Relaxed point defects in Al3MnNi2 (P-3m1)

Each is one defect in a periodic cell, named by the atoms that it adds and removes. Nearby atoms may have rearranged, and its site needn't be the most stable one. Unless it was free, the lattice is the bulk crystal's, which may come from another functional.

One Mn vacancy (Al42Mn13Ni28, net moment 4.2 μB), relaxed in r2SCAN:
83
Lattice="-8.2604 -7.1537 0 -2.0651 10.7306 0 4.1302 0 -10.2533" pbc="T T T"
Al -2.06 -3.58 -10.251
Al -4.136 -0.003 -10.248
Al 0 0.008 -10.244
Al -6.201 3.577 -10.204
Al -2.04 3.582 -10.25
Al -0.009 7.135 -10.25
Ni -4.148 -4.726 -9.314
Ni 2.027 -1.23 -9.277
Ni -4.086 2.374 -9.344
Ni -2.067 -1.188 -9.155
Ni 0.084 2.345 -9.16
Ni -2.141 5.91 -9.168
Ni 2.052 6.054 -9.144
Al -0.002 4.77 -8.753
Al -4.152 -2.364 -8.746
Al -0.013 -2.419 -8.729
Al -2.041 1.205 -8.725
Al 2.186 1.112 -8.593
Al -6.18 1.344 -8.603
Al -4.265 4.7 -8.61
Mn -2.092 -3.583 -7.69
Mn -4.124 0.013 -7.687
Mn 0.012 -0.023 -7.691
Mn -2.077 3.6 -7.689
Mn 2.059 3.564 -7.693
Mn 0.027 7.16 -7.69
Al -4.146 -4.921 -6.777
Al -4.251 2.465 -6.787
Al 0.135 9.607 -6.77
Al -0.025 2.372 -6.655
Al -2.052 5.996 -6.651
Al -6.173 -1.213 -6.634
Al -2.063 -1.193 -6.627
Ni -4.117 -2.477 -6.236
Ni -2.149 1.232 -6.22
Ni 0.001 4.765 -6.225
Ni -1.989 8.398 -6.212
Ni -6.177 1.149 -6.066
Ni -4.093 4.807 -6.103
Ni 2.02 1.203 -6.036
Al -6.189 3.577 -5.176
Al -6.189 -3.573 -5.132
Al -2.056 -3.558 -5.13
Al -4.113 -0.014 -5.126
Al -0.025 -0.005 -5.13
Al -2.065 3.569 -5.136
Al -0.005 7.157 -5.129
Ni -4.145 -4.788 -4.156
Ni -8.251 2.412 -4.185
Ni -4.144 2.376 -4.156
Ni -6.196 -1.159 -4.05
Ni 0.028 2.355 -4.086
Ni -2.085 5.958 -4.056
Ni -2.055 -1.192 -4.013
Al -4.126 -2.396 -3.637
Al -6.209 1.212 -3.563
Al -2.08 1.209 -3.594
Al -4.142 4.763 -3.611
Al 0 4.755 -3.644
Al -2.043 8.348 -3.591
Al -6.183 -5.966 -3.516
Mn -6.188 -3.529 -2.566
Mn -8.268 -0.048 -2.561
Mn -4.135 -0.022 -2.563
Mn -0.034 -0.004 -2.572
Mn -6.161 3.581 -2.554
Mn -2.06 3.598 -2.564
Mn -4.13 7.154 -2.563
Al -8.273 2.389 -1.611
Al 0.014 2.365 -1.563
Al -6.195 -1.178 -1.483
Al -2.053 -1.187 -1.515
Al -4.116 2.368 -1.533
Al -6.218 5.959 -1.535
Al -2.069 5.973 -1.49
Ni -8.26 -2.418 -1.076
Ni -4.111 -2.382 -1.071
Ni -4.14 4.769 -1.114
Ni -6.223 1.222 -1.04
Ni -2.051 1.201 -0.97
Ni -2.05 8.365 -0.97
Ni -8.27 4.742 -0.942
Al -2.082 3.591 -0.001
